Relaxed surfaces of Ni5O6F2H4 (P2/m)

Miller indices refer to the conventional cell with roughly a = 9.7 Å, b = 3.0 Å, c = 10.0 Å, beta = 100.6°. A slab's termination, or an adsorbate's site, needn't be the most stable one. Unless it was free, the lattice is the bulk crystal's, which may come from another functional.

A (113) slab (20 F, 40 H, 50 Ni and 60 O atoms, net moment 20 μB), relaxed in r2SCAN+U with the first 70 atoms held:
170
Lattice="10.0276 0 0 0.9037 13.6912 0 0 0 26.3912" pbc="T T F"
O 9.492 0.441 11.056
O 2.416 6.309 11.238
H 2.223 8.764 11.249
Ni 8.958 12.593 11.185
F 7.53 11.044 11.309
H 5.902 0.285 11.53
Ni 0.954 4.919 11.492
O 5.067 12.381 11.477
O 9.527 3.379 11.613
H 5.985 12.121 11.634
Ni 8.054 1.853 11.738
Ni 3.77 10.845 11.669
O 6.793 0.263 11.896
H 2.818 6.86 11.921
O 2.351 9.436 11.925
Ni 5.928 7.83 11.992
O 4.159 1.706 12.088
O 9.505 6.224 12.059
H 9.038 8.8 12.063
Ni 2.897 0.117 12.246
Ni 8.085 4.815 12.315
H 5.871 3.539 12.35
O 2.329 12.281 12.371
H 5.05 1.684 12.454
O 6.788 3.279 12.508
Ni 0.874 10.742 12.492
F 4.325 4.616 12.675
H 9.632 6.896 12.736
O 9.439 9.351 12.747
Ni 2.898 3.067 12.8
O 1.46 1.529 12.928
F 6.655 6.241 13.013
Ni 0 0 13.057
F 4.276 7.451 13.1
O 9.471 12.162 13.185
Ni 8.034 10.624 13.314
O 1.492 4.34 13.367
H 1.299 6.795 13.378
F 6.606 9.075 13.438
Ni 10.057 2.949 13.622
O 4.143 10.412 13.606
O 8.603 1.41 13.742
H 5.881 12.007 13.66
Ni 2.846 8.876 13.798
H 5.061 10.152 13.763
Ni 8.034 13.575 13.867
O 6.772 11.985 14.026
H 1.894 4.891 14.05
Ni 5.004 5.861 14.121
O 1.427 7.467 14.054
O 8.581 4.255 14.189
H 8.114 6.831 14.192
O 4.139 13.428 14.217
Ni 7.161 2.846 14.445
Ni 2.877 11.838 14.375
H 4.947 1.57 14.48
O 1.405 10.312 14.5
O 5.864 1.31 14.637
Ni 9.977 8.773 14.621
H 5.03 13.406 14.583
F 3.401 2.647 14.805
Ni 1.974 1.098 14.929
H 8.708 4.927 14.865
O 8.515 7.382 14.876
F 5.731 4.271 15.143
O 1.44 13.251 15.058
F 3.352 5.481 15.229
Ni 10.007 11.722 15.186
O 8.547 10.193 15.314
Ni 7.11 8.655 15.443
O 5.574 2.77 6.881
H 6.532 2.776 6.851
H 3.978 12.898 6.88
H 6.443 5.832 7.204
Ni 4.564 1.283 7.491
O 4.146 13.525 7.586
H 1.063 12.718 7.789
Ni 4.643 4.111 8.039
O 5.948 5.612 7.995
O 3.21 2.55 8.231
Ni 1.816 1.091 8.36
O 1.277 13.384 8.445
F 6.134 8.49 8.556
Ni 4.764 7.023 8.667
O 3.277 5.422 8.764
Ni 1.863 3.942 8.928
O 3.264 8.223 8.944
F 6.027 11.337 8.918
O 0.418 2.414 9.008
Ni 9.003 0.898 9.143
H 3.082 10.74 9.109
H 6.037 0.272 9.323
O 5.125 0.627 9.264
F 8.502 13.189 9.257
H 6.858 2.274 9.375
Ni 1.892 6.851 9.367
O 0.464 5.304 9.528
Ni 4.728 12.755 9.487
O 10.359 8.083 9.632
O 7.763 2.315 9.706
Ni 9.104 3.835 9.65
H 7.018 5.418 9.715
H 3.569 8.803 9.65
O 3.247 11.415 9.775
Ni 6.673 9.808 9.868
H 10.158 10.762 9.865
O 5.105 3.653 9.957
Ni 3.853 2.068 10.148
Ni 9.077 6.761 10.175
O 2.371 0.544 10.255
H 6.007 3.705 10.292
O 7.81 5.252 10.256
H 10.488 8.802 10.256
Ni 1.813 12.715 10.353
F 5.208 6.586 10.603
O 10.384 11.335 10.602
Ni 3.839 5.03 10.7
O 2.4 3.475 10.844
F 7.597 8.227 10.848
Ni 0.939 1.963 10.963
F 5.136 9.405 11.047
O 0.579 2.353 15.528
F 5.692 7.114 15.562
Ni 9.137 0.988 15.768
O 3.137 8.43 15.814
H 4.926 10.131 15.845
Ni 1.857 6.928 15.937
O 8.59 13.15 15.856
Ni 7.102 11.59 15.975
H 4.042 8.229 16.088
O 5.835 10.021 16.145
O 7.7 2.286 16.331
H 0.984 2.847 16.253
Ni 4.119 3.938 16.312
H 0.52 4.78 16.331
H 7.283 4.969 16.363
Ni 1.827 9.857 16.469
O 3.169 11.361 16.484
H 4.93 13.123 16.535
Ni 6.281 0.892 16.582
O 0.577 5.697 16.603
O 10.482 8.405 16.58
O 5.874 13.044 16.716
Ni 9.025 6.851 16.763
F 2.426 0.527 16.931
H 7.85 2.997 16.965
Ni 1.875 12.733 17.002
O 7.654 5.442 17.117
O 10.49 11.271 17.138
Ni 9.053 9.749 17.233
H 3.88 11.269 17.152
F 4.962 2.313 17.266
O 7.662 8.277 17.372
F 2.57 3.255 17.467
Ni 6.194 6.67 17.535
F 4.785 5.239 17.598
O 9.645 0.292 17.682
Ni 9.073 12.588 17.781
O 7.666 11.163 17.929
Ni 6.253 9.615 18.077
Ni 3.386 1.676 18.163
H 9.821 0.961 18.346
O 6.78 0.186 18.489
O 5.256 8.006 18.569
Ni 6.21 12.542 18.604
H 4.306 7.951 18.683
O 4.972 11.041 18.72
H 6.921 0.845 19.171
F 4.005 0.315 19.306
H 4.508 10.901 19.548
